Relaxed structures: Ti2Mo5

In Ti2Mo5, one Mo atom in 20 (site 2 of 3) was replaced by V or Pb. All runs used one cell of 28 atoms, in which the atoms and the lattice relaxed.

Ti2Mo5 (R-3m), relaxed in r2SCAN+rVV10+SOC:
{"group": "R-3m", "cell": {"a": 4.427, "c": 19.18}, "sites": [["Mo", "3a", 0, 0, 0], ["Mo", "6c", 0, 0, 0.1463], ["Mo", "6c", 0, 0, 0.2847], ["Ti", "6c", 0, 0, 0.4259]]}

V substituting for Mo (site 2 of 3) in Ti2Mo5 (R-3m), 1 in 20, relaxed in r2SCAN:
{"group": "R3m", "cell": {"a": 8.869, "c": 19.174}, "sites": [["Mo", "3a", 0, 0, 0.0005], ["Mo", "3a", 0, 0, 0.2842], ["Mo", "3a", 0, 0, 0.7149], ["Mo", "3a", 0, 0, 0.8534], ["Mo", "9b", 0.0006, 0.5003, 0.8534], ["Mo", "9b", 0.0019, 0.5009, 0.7159], ["Mo", "9b", 0.1669, 0.3337, 0.3332], ["Mo", "9b", 0.167, 0.3339, 0.6179], ["Mo", "9b", 0.167, 0.334, 0.4796], ["Ti", "3a", 0, 0, 0.4248], ["Ti", "3a", 0, 0, 0.5739], ["Ti", "9b", 0.1669, 0.3337, 0.7594], ["Ti", "9b", 0.1676, 0.3352, 0.9072], ["V", "3a", 0, 0, 0.1488]]}

V substituting for Mo (site 2 of 3) in Ti2Mo5 (R-3m), 1 in 20, relaxed in PBEsol:
{"group": "R3m", "cell": {"a": 8.797, "c": 19.035}, "sites": [["Mo", "3a", 0, 0, 0.0005], ["Mo", "3a", 0, 0, 0.2843], ["Mo", "3a", 0, 0, 0.7148], ["Mo", "3a", 0, 0, 0.8539], ["Mo", "9b", 0.0008, 0.5004, 0.8539], ["Mo", "9b", 0.0017, 0.5008, 0.7157], ["Mo", "9b", 0.1668, 0.3336, 0.3332], ["Mo", "9b", 0.167, 0.3339, 0.4791], ["Mo", "9b", 0.167, 0.3339, 0.6181], ["Ti", "3a", 0, 0, 0.4253], ["Ti", "3a", 0, 0, 0.5735], ["Ti", "9b", 0.167, 0.3339, 0.7597], ["Ti", "9b", 0.1674, 0.3349, 0.9069], ["V", "3a", 0, 0, 0.148]]}

V substituting for Mo (site 2 of 3) in Ti2Mo5 (R-3m), 1 in 20, relaxed in r2SCAN+rVV10+SOC:
{"group": "R3m", "cell": {"a": 8.85, "c": 19.117}, "sites": [["Mo", "3a", 0, 0, 0.0005], ["Mo", "3a", 0, 0, 0.2842], ["Mo", "3a", 0, 0, 0.7149], ["Mo", "3a", 0, 0, 0.8535], ["Mo", "9b", 0.0006, 0.5003, 0.8535], ["Mo", "9b", 0.0018, 0.5009, 0.7158], ["Mo", "9b", 0.1669, 0.3337, 0.3332], ["Mo", "9b", 0.167, 0.3339, 0.618], ["Mo", "9b", 0.167, 0.334, 0.4795], ["Ti", "3a", 0, 0, 0.4249], ["Ti", "3a", 0, 0, 0.5738], ["Ti", "9b", 0.1669, 0.3338, 0.7595], ["Ti", "9b", 0.1675, 0.3351, 0.9071], ["V", "3a", 0, 0, 0.1486]]}

Pb substituting for Mo (site 2 of 3) in Ti2Mo5 (R-3m), 1 in 20, relaxed in r2SCAN:
{"group": "R3m", "cell": {"a": 8.907, "c": 19.43}, "sites": [["Mo", "3a", 0, 0, 0.2881], ["Mo", "3a", 0, 0, 0.7135], ["Mo", "3a", 0, 0, 0.853], ["Mo", "3a", 0, 0, 0.9946], ["Mo", "9b", 0.0009, 0.5005, 0.0006], ["Mo", "9b", 0.1667, 0.3334, 0.4803], ["Mo", "9b", 0.1671, 0.3342, 0.049], ["Mo", "9b", 0.1672, 0.3343, 0.6183], ["Mo", "9b", 0.1724, 0.3449, 0.1882], ["Pb", "3a", 0, 0, 0.1424], ["Ti", "3a", 0, 0, 0.4274], ["Ti", "3a", 0, 0, 0.5754], ["Ti", "9b", 0.0113, 0.5057, 0.4247], ["Ti", "9b", 0.1675, 0.3349, 0.9075]]}

Pb substituting for Mo (site 2 of 3) in Ti2Mo5 (R-3m), 1 in 20, relaxed in PBEsol:
{"group": "R3m", "cell": {"a": 8.844, "c": 19.257}, "sites": [["Mo", "3a", 0, 0, 0.2886], ["Mo", "3a", 0, 0, 0.7134], ["Mo", "3a", 0, 0, 0.8532], ["Mo", "3a", 0, 0, 0.9946], ["Mo", "9b", 0.0007, 0.5003, 0.0006], ["Mo", "9b", 0.1668, 0.3336, 0.4797], ["Mo", "9b", 0.1672, 0.3343, 0.0488], ["Mo", "9b", 0.1672, 0.3344, 0.6183], ["Mo", "9b", 0.1724, 0.3447, 0.1888], ["Pb", "3a", 0, 0, 0.1425], ["Ti", "3a", 0, 0, 0.4274], ["Ti", "3a", 0, 0, 0.575], ["Ti", "9b", 0.0109, 0.5054, 0.4249], ["Ti", "9b", 0.1674, 0.3348, 0.9074]]}

Pb substituting for Mo (site 2 of 3) in Ti2Mo5 (R-3m), 1 in 20, relaxed in r2SCAN+rVV10+SOC:
{"group": "R3m", "cell": {"a": 8.885, "c": 19.369}, "sites": [["Mo", "3a", 0, 0, 0.288], ["Mo", "3a", 0, 0, 0.7135], ["Mo", "3a", 0, 0, 0.8529], ["Mo", "3a", 0, 0, 0.9947], ["Mo", "9b", 0.0009, 0.5005, 0.0006], ["Mo", "9b", 0.1667, 0.3334, 0.4801], ["Mo", "9b", 0.167, 0.3341, 0.0489], ["Mo", "9b", 0.1671, 0.3342, 0.6183], ["Mo", "9b", 0.1722, 0.3444, 0.1883], ["Pb", "3a", 0, 0, 0.1423], ["Ti", "3a", 0, 0, 0.4276], ["Ti", "3a", 0, 0, 0.5754], ["Ti", "9b", 0.0107, 0.5054, 0.4248], ["Ti", "9b", 0.1674, 0.3349, 0.9074]]}
